Relaxed structures: I4/mcm SrS2(112) on Fm-3m Na2Se(110)

2 cells of SrS2(112) on 3 of Na2Se(110), with [1-10] along [1-1-2]; the film is strained by +1.2% and −4.4% in the plane and +0.6% along its normal. The learned potential PET-MAD placed the film on the substrate, for up to three pairs of terminations. DFT then relaxed up to 6 Å on each side of the interface, with the rest of the substrate held and the rest of the film rigid, and the same atoms of each slab alone.

The interface (48 Na, 56 S, 24 Se and 28 Sr atoms), relaxed in r2SCAN+rVV10:
156
Lattice="4.7628 6.7356 0 -9.5255 6.7356 0 0 0 51.2" pbc="T T F"
Na 0.004 1.824 6.851
Se -2.377 3.365 6.858
Na -4.758 4.904 6.858
Na 0.005 4.904 6.858
Na -4.758 8.56 6.851
Na 0.004 8.56 6.851
Se -7.139 10.101 6.858
Se -2.377 10.101 6.858
Na -4.758 11.64 6.858
Se -0.001 0.001 9.098
Se -4.764 6.736 9.098
Se -0.001 6.736 9.098
Na -2.382 1.697 9.187
Na -2.384 5.037 9.183
Na 2.379 5.037 9.183
Na -7.144 8.433 9.187
Na -2.382 8.433 9.187
Na -2.384 11.772 9.183
Na 0 1.684 11.549
Se -2.381 3.368 11.549
Se 2.381 3.368 11.549
Na -4.763 5.052 11.549
Na 0 5.052 11.549
Na -4.763 8.419 11.549
Na 0 8.419 11.549
Se -2.381 10.103 11.549
Na -4.763 11.787 11.549
Se 0 0 13.93
Na -2.381 1.684 13.93
Na -7.144 5.052 13.93
Na -2.381 5.052 13.93
Na 2.381 5.052 13.93
Se -4.763 6.736 13.93
Se 0 6.736 13.93
Na -7.144 8.419 13.93
Na -2.381 8.419 13.93
Na 0 1.684 16.311
Se -2.381 3.368 16.311
Se 2.381 3.368 16.311
Na -4.763 5.052 16.311
Na 0 5.052 16.311
Na -4.763 8.419 16.311
Na 0 8.419 16.311
Se -2.381 10.103 16.311
Na -4.763 11.787 16.311
Se 0 0 18.693
Na -2.381 1.684 18.693
Na -7.144 5.052 18.693
Na -2.381 5.052 18.693
Na 2.381 5.052 18.693
Se -4.763 6.736 18.693
Se 0 6.736 18.693
Na -7.144 8.419 18.693
Na -2.381 8.419 18.693
Na -4.936 8.811 20.647
Se -2.221 3.317 21.008
Na -0.067 5.168 21.025
Na 0 8.54 20.967
Se -2.513 10.031 21.001
Na -4.75 4.807 21.053
Se 2.377 3.585 21.217
Na -4.693 11.965 21.2
Na 0.147 1.751 21.328
Na -2.93 7.276 22.792
Na 2.234 5.742 23.292
Se -0.287 7.128 23.288
Na -2.919 2.24 23.645
Se -9.221 6.78 23.73
Na -2.693 10.883 23.734
Se -4.425 4.784 23.812
Na -1.116 4.591 24.035
Na -6.17 7.073 24.035
S -3.798 8.419 25.302
S 1.173 4.792 25.732
Sr -0.782 8.78 26.079
Sr 1.178 1.971 26.338
S 2.128 7.927 26.328
S -1.614 3.041 26.36
Sr -5.54 12.177 26.381
Sr -3.503 5.634 26.496
S -2.609 11.228 26.464
S -6.426 6.358 26.628
S -5.171 9.179 26.742
S -0.256 5.813 26.91
S -4.153 3.486 28.506
S -8.897 6.884 28.622
S -1.72 8.155 29.073
S 1.782 3.072 29.169
Sr -1.214 3.971 29.21
S 3.023 4.774 29.205
Sr 1.189 7.29 29.168
Sr -3.554 10.633 29.199
S -2.997 6.49 29.28
Sr -5.988 7.372 29.293
S -5.414 4.418 29.916
S -0.716 1.06 29.959
S 0.381 5.352 31.409
S -4.382 8.72 31.409
Sr 0.915 2.436 32.087
S -2.044 3.294 32.09
Sr -3.848 5.804 32.087
Sr 3.299 5.821 32.09
S -6.806 6.662 32.09
S 1.495 8.334 32.088
Sr -1.464 9.189 32.09
S -3.268 11.702 32.088
S -0.932 6.277 32.771
S -5.695 9.644 32.771
S 0.091 0.505 34.285
S -4.672 3.873 34.285
S 1.204 3.488 34.963
Sr -1.754 4.342 34.965
S 2.429 5.183 34.965
S -3.558 6.856 34.963
Sr -6.517 7.71 34.965
Sr 0.624 7.693 34.962
S -2.334 8.551 34.965
Sr -4.138 11.061 34.962
S -1.222 1.43 35.647
S -5.985 4.798 35.647
S -0.2 5.762 37.16
S -4.963 9.13 37.16
Sr 0.334 2.847 37.838
S -2.624 3.705 37.841
Sr -4.429 6.215 37.838
Sr 2.718 6.232 37.84
S -7.387 7.073 37.841
S 0.914 8.745 37.839
Sr -2.045 9.599 37.84
S -3.849 12.113 37.839
S -1.513 6.687 38.522
S -6.276 10.055 38.522
S -0.464 0.892 40.004
S -5.227 4.259 40.004
S 0.635 3.886 40.709
Sr -2.321 4.734 40.723
S 1.844 5.598 40.712
S -4.128 7.254 40.709
Sr -7.084 8.102 40.723
Sr 0.056 8.099 40.725
S -2.918 8.966 40.712
Sr -4.707 11.467 40.725
S -1.75 1.804 41.407
S -6.512 5.171 41.407
S -0.829 6.198 42.974
S -5.591 9.566 42.974
Sr -0.144 3.226 43.5
Sr -4.907 6.593 43.5
Sr 2.198 6.55 43.504
Sr -2.565 9.918 43.504
S -3.15 4.081 43.585
S -7.912 7.449 43.585
S 0.389 9.1 43.589
S -4.374 12.468 43.589
S 2.636 3.753 44.351
S -2.126 7.12 44.351

The strained slab of I4/mcm SrS2(112) alone (56 S and 28 Sr atoms), relaxed in r2SCAN+rVV10:
84
Lattice="4.7628 6.7356 0 -9.5255 6.7356 0 0 0 32" pbc="T T F"
S 1.014 4.908 6.637
S -3.747 8.277 6.637
S -1.534 2.955 7.402
S -6.298 6.32 7.402
S 2.016 7.958 7.397
S -2.749 11.324 7.396
Sr 1.408 2.123 7.468
Sr -3.355 5.491 7.468
Sr 3.775 5.458 7.468
Sr -0.987 8.826 7.469
S -0.321 5.848 7.987
S -5.083 9.217 7.987
S -4.147 3.507 9.562
S -8.91 6.874 9.562
Sr -1.189 3.946 10.23
Sr -5.951 7.314 10.23
Sr 1.186 7.305 10.227
Sr -3.577 10.672 10.228
S 1.786 3.075 10.26
S 2.998 4.792 10.262
S -2.977 6.443 10.26
S -1.765 8.16 10.262
S -0.671 1.046 10.962
S -5.434 4.414 10.962
S 0.379 5.356 12.447
S -4.383 8.724 12.447
Sr 0.913 2.441 13.125
S -2.045 3.298 13.128
Sr -3.85 5.809 13.125
Sr 3.297 5.825 13.128
S -6.808 6.666 13.128
S 1.493 8.338 13.126
Sr -1.466 9.193 13.128
S -3.27 11.706 13.126
S -0.934 6.281 13.809
S -5.697 9.649 13.809
S 0.089 0.51 15.323
S -4.674 3.878 15.323
S 1.203 3.492 16.001
Sr -1.756 4.347 16.003
S 2.427 5.188 16.003
S -3.56 6.86 16.001
Sr -6.519 7.715 16.003
Sr 0.623 7.698 16
S -2.336 8.555 16.003
Sr -4.14 11.066 16
S -1.224 1.435 16.685
S -5.987 4.803 16.685
S -0.201 5.767 18.198
S -4.964 9.135 18.198
Sr 0.332 2.852 18.876
S -2.626 3.709 18.879
Sr -4.431 6.219 18.876
Sr 2.716 6.236 18.878
S -7.389 7.077 18.879
S 0.912 8.749 18.877
Sr -2.046 9.604 18.878
S -3.851 12.117 18.877
S -1.514 6.692 19.56
S -6.277 10.059 19.56
S -0.466 0.896 21.042
S -5.229 4.264 21.042
S 0.633 3.891 21.747
S 1.843 5.602 21.75
S -4.13 7.259 21.747
S -2.92 8.97 21.75
Sr -2.323 4.739 21.761
Sr -7.085 8.107 21.761
Sr 0.054 8.104 21.763
Sr -4.709 11.471 21.763
S -1.751 1.808 22.445
S -6.514 5.176 22.445
S -0.83 6.203 24.012
S -5.593 9.571 24.012
Sr -0.146 3.23 24.538
Sr -4.909 6.598 24.538
Sr 2.196 6.554 24.542
Sr -2.567 9.922 24.542
S -3.151 4.086 24.623
S -7.914 7.453 24.623
S 0.387 9.104 24.628
S -4.375 12.472 24.628
S 2.635 3.757 25.389
S -2.128 7.125 25.389
